Relaxed structures: amorphous Al51Si49 oxynitride with 26% N

A learned potential made each cell by melting and quenching, and DFT then relaxed it at 0 K.

A cell of the glass, with its volume free (Al20N16O44Si19), relaxed in r2SCAN+rVV10:
99
Lattice="10.4972 0 0 0 10.4972 0 0 0 10.4972" pbc="T T T"
N 6.122 0.648 0.032
O 1.046 8.343 0.071
Si 2.739 8.267 0.372
O 1.354 1.731 0.557
Al 4.43 0.469 0.668
O 9.114 6.727 0.677
O 7.35 8.69 0.687
Al 9.201 8.568 0.9
O 5.935 4.15 0.97
Al 7.559 1.215 1.111
Al 0.72 3.412 1.186
N 9.172 0.28 1.487
O 4.847 9.2 1.516
N 0.567 5.18 1.636
Al 0.41 0.736 1.745
O 8.438 4.206 1.74
Si 9.371 5.545 1.832
N 2.872 7.48 1.846
Si 6.387 8.894 2.033
Si 6.846 3.936 2.25
N 4.165 1.27 2.277
Si 1.879 6.128 2.391
O 1.706 10.344 2.39
O 6.933 2.303 2.497
O 0.31 2.365 2.668
O 2.962 4.947 2.691
N 9.454 8.627 2.789
N 6.953 10.294 2.837
N 6.149 7.559 2.95
Si 8.669 10.116 3.034
Al 4.198 8.104 3.062
Si 2.981 0.5 3.173
Al 5.717 1.163 3.306
N 8.786 6.143 3.334
N 6.211 4.851 3.531
O 0.965 6.888 3.611
Si 7.042 6.357 3.719
Al 4.327 5.099 3.803
Si 9.903 7.353 3.783
N 3.675 9.71 4.086
Si 0.911 2.5 4.204
O 2.236 1.575 4.268
O 4.088 6.826 4.294
O 9.205 0.251 4.379
O 0.944 4.045 4.556
O 5.276 1.575 4.946
O 7.254 6.744 5.33
O 3.608 4.671 5.362
O 10.489 2.014 5.526
O 9.836 7.486 5.52
O 1.27 9.718 5.569
Si 2.979 9.679 5.586
Al 10.262 0.221 5.711
Al 1.96 4.587 5.842
Al 3.634 6.554 5.964
O 9.173 4.989 6.208
Si 8.579 6.458 6.203
O 1.801 6.252 6.3
Al 1.159 7.907 6.258
O 3.026 8.253 6.295
Si 4.872 1.47 6.467
Al 9.936 3.459 6.526
O 3.655 0.198 6.789
O 3.986 2.68 7.124
O 9.57 10.024 7.084
O 1.038 3.898 7.203
N 4.704 6.28 7.355
O 6.042 1.122 7.467
O 8.048 6.941 7.707
O 9.003 2.722 7.805
O 0.89 8.383 7.906
Al 6.153 7.092 8.032
O 1.664 1.285 8.294
Al 3.093 0.346 8.619
O 5.849 8.648 8.618
Si 9.309 9.923 8.632
Si 4.15 3.084 8.704
Al 1.312 4.521 8.818
O 7.842 0.018 8.875
Si 4.027 6.007 8.878
Al 6.739 1.576 9.002
O 5.773 3.29 8.954
O 0.357 6.095 9.032
N 3.179 4.462 9.083
Si 1.266 7.489 9.156
Si 8.935 3.424 9.281
Al 9.022 6.53 9.333
N 8.204 4.901 9.417
Si 0.714 1.661 9.517
O 3.862 1.666 9.536
N 2.905 7.17 9.499
O 9.241 8.474 9.48
O 10.238 0.391 9.561
O 5.56 6.109 9.623
N 0.143 3.328 9.778
Al 6.653 9.56 9.771
Al 6.474 4.631 9.926
O 8.028 2.338 10.141
O 3.217 9.817 10.179

A cell of the glass, with its volume free (Al20N16O46Si20), relaxed in r2SCAN+rVV10:
102
Lattice="10.7229 0 0 0 10.7229 0 0 0 10.7229" pbc="T T T"
O 3.526 1.516 0.143
O 1.745 10.391 0.116
Si 8.662 9.196 0.154
N 9.934 10.309 0.187
Si 6.749 2.458 0.364
O 9.164 5.193 0.356
Si 3.487 7.994 0.397
O 6.908 6.452 0.49
O 4.204 6.586 0.504
O 4.472 9.385 0.546
N 5.289 3.481 0.559
Al 6.242 9.374 1.24
N 0.962 4.653 1.336
Al 0.563 0.182 1.417
Al 5.557 6.462 1.544
O 2.329 8.115 1.517
O 8.121 8.755 1.635
O 0.44 1.953 1.788
N 7.588 2.066 1.833
Si 10.173 5.241 1.796
Al 9.406 2.395 2.215
O 10.095 6.778 2.194
O 5.633 8.061 2.305
Al 4.916 3.711 2.372
Al 1.387 3.349 2.513
Al 8.772 7.646 2.844
N 6.322 10.374 2.799
O 3.22 3.41 2.899
N 9.592 4.106 2.943
O 5.421 5.362 2.934
N 0.859 9.94 2.946
Si 2.195 8.793 3.004
Si 7.409 0.877 3.057
N 9.263 0.813 3.287
N 3.592 9.64 3.426
Si 5.232 9.247 3.614
O 5.454 2.679 3.681
O 7.883 6.383 3.675
Si 10.215 10.165 3.885
O 9.312 8.783 4.055
O 1.966 7.709 4.181
O 1.43 3.273 4.327
Al 8.674 4.834 4.388
Al 6.301 6.026 4.432
Si 3.074 2.978 4.567
O 5.491 7.848 4.65
N 7.449 1.405 4.834
O 3.104 1.45 4.877
Si 6.399 2.809 4.974
Al 3.473 10.547 5.021
Si 9.21 1.345 5.054
N 7.057 4.334 5.154
O 5.208 10.29 5.204
O 9.718 2.808 5.511
N 10.004 10.659 5.558
O 7.368 9.282 5.737
O 3.763 3.841 5.794
Al 0.61 3.508 5.879
O 0.042 7.799 5.945
Al 1.857 8.099 5.857
Al 9.194 9.012 5.937
O 0.856 5.236 5.964
O 9.085 5.572 6.044
Al 6.569 0.236 6.091
Si 6.218 8.168 6.135
O 6.769 6.654 6.182
O 5.622 2.242 6.329
O 2.75 9.615 6.333
Si 10.496 6.253 6.482
O 1.494 2.787 7.112
Si 4.749 3.426 7.127
Al 7.322 5.209 7.062
O 2.574 7.407 7.308
O 5.304 8.461 7.385
O 5.714 4.622 7.508
O 8.784 8.357 7.49
O 7.024 0.319 7.715
Al 3.681 8.919 7.835
O 10.609 6.528 8.104
O 4.271 2.774 8.541
Si 9.835 7.942 8.601
Al 1.102 2.544 8.727
N 8.16 5.281 8.809
Al 1.648 7.348 8.806
N 0.503 8.845 8.835
O 4.343 10.384 8.812
O 0.673 0.906 8.916
Al 6.152 10.695 9.113
N 10.706 3.77 9.511
O 3.03 8.314 9.564
Si 9.077 4.111 9.698
Si 0.469 10.267 9.708
O 1.666 6.064 9.918
O 2.446 3.527 9.981
N 8.973 7.738 10.038
Si 4.032 2.868 10.178
O 8.061 2.954 10.188
Si 8.107 6.294 10.2
O 6.101 1.239 10.282
Si 1.246 4.618 10.393
O 7.091 9.642 10.368
Al 3.494 10.619 10.372

A cell of the glass, with its volume free (Al20N16O44Si19), relaxed in r2SCAN+rVV10:
99
Lattice="10.4889 0 0 0 10.4889 0 0 0 10.4889" pbc="T T T"
O 7.155 8.515 0.045
Al 2.063 9.232 0.102
Si 3.64 6.423 0.181
Al 1.086 4.543 0.44
Al 1.867 1.469 0.493
N 7.624 5.268 0.602
O 9.473 6.986 0.618
O 5.194 6.341 0.743
O 3.129 7.891 0.686
Si 6.002 4.938 0.751
N 2.788 5.108 0.942
N 3.611 2.323 1.013
Si 8.562 3.924 1.111
O 10.106 4.3 1.313
N 2.739 10.32 1.33
Si 7.002 9.04 1.594
N 7.759 0.135 1.682
Si 3.622 3.888 1.749
O 5.449 9.169 1.956
O 5.294 4.124 2.056
Al 3.759 8.958 2.092
O 1.294 1.769 2.248
O 7.757 3.324 2.349
Al 3.092 1.145 2.503
Al 9.392 7.192 2.455
O 0.563 7.795 2.525
O 7.906 8.079 2.518
O 2.973 3.653 3.179
Si 7.999 0.719 3.256
O 9.336 1.645 3.358
Al 6.449 3.315 3.48
Si 0.412 1.926 3.631
N 3.177 8.137 3.631
O 9.088 5.967 3.664
Si 1.597 7.508 3.732
O 6.618 1.468 3.814
O 1.592 5.883 3.953
N 3.606 0.598 4.106
O 0.761 3.379 4.276
Si 2.028 4.391 4.294
O 4.749 6.152 4.367
O 6.798 4.727 4.516
O 5.804 8.668 4.628
O 5.087 3.069 4.668
Si 4.486 7.69 4.682
O 8.269 10.214 4.663
N 0.797 0.726 4.779
Al 5.062 1.337 4.928
Si 8.282 5.313 4.859
O 0.777 8.167 5.026
Si 2.398 0.669 5.309
Al 4.963 4.732 5.281
O 9.025 4.029 5.494
O 3.006 4.418 5.57
Al 9.737 0.349 5.686
Al 6.83 9.57 5.68
O 8.023 6.317 6.135
O 2.987 1.846 6.223
O 4.149 7.778 6.305
O 2.412 9.762 6.393
N 5.492 0.291 6.477
O 8.886 1.616 6.471
Si 1.154 8.582 6.515
Si 8.779 3.183 6.849
Al 3.424 3.329 7.018
O 4.886 4.479 7.05
Al 4.123 9.351 6.963
N 7.578 8.778 7.159
N 10.368 9.607 7.202
O 1.469 7.272 7.356
O 7.32 3.396 7.522
Si 7.764 7.103 7.478
O 0.733 1.573 7.763
O 2.126 4.158 7.928
O 9.769 3.805 7.98
Si 5.214 0.751 8.174
Al 2.14 5.926 8.22
Si 8.891 9.157 8.162
O 4.175 2.112 8.368
Al 0.786 3.15 8.428
Al 5.199 5.393 8.501
O 6.718 6.389 8.535
Si 0.186 0.317 8.561
O 4.305 9.932 8.594
N 9.054 7.431 8.669
N 3.704 6.287 9.01
N 9.103 0.008 9.208
Al 7.068 3.032 9.162
N 6.279 1.294 9.459
O 0.787 5.742 9.56
O 1.339 0.237 9.756
N 5.594 4.027 9.836
Si 10.367 7.112 9.764
O 0.866 8.333 9.763
Al 4.739 2.386 10.05
O 1.178 2.928 10.153
Al 7.786 6.925 10.235
Al 7.889 0.784 10.436
O 8.324 2.672 10.423
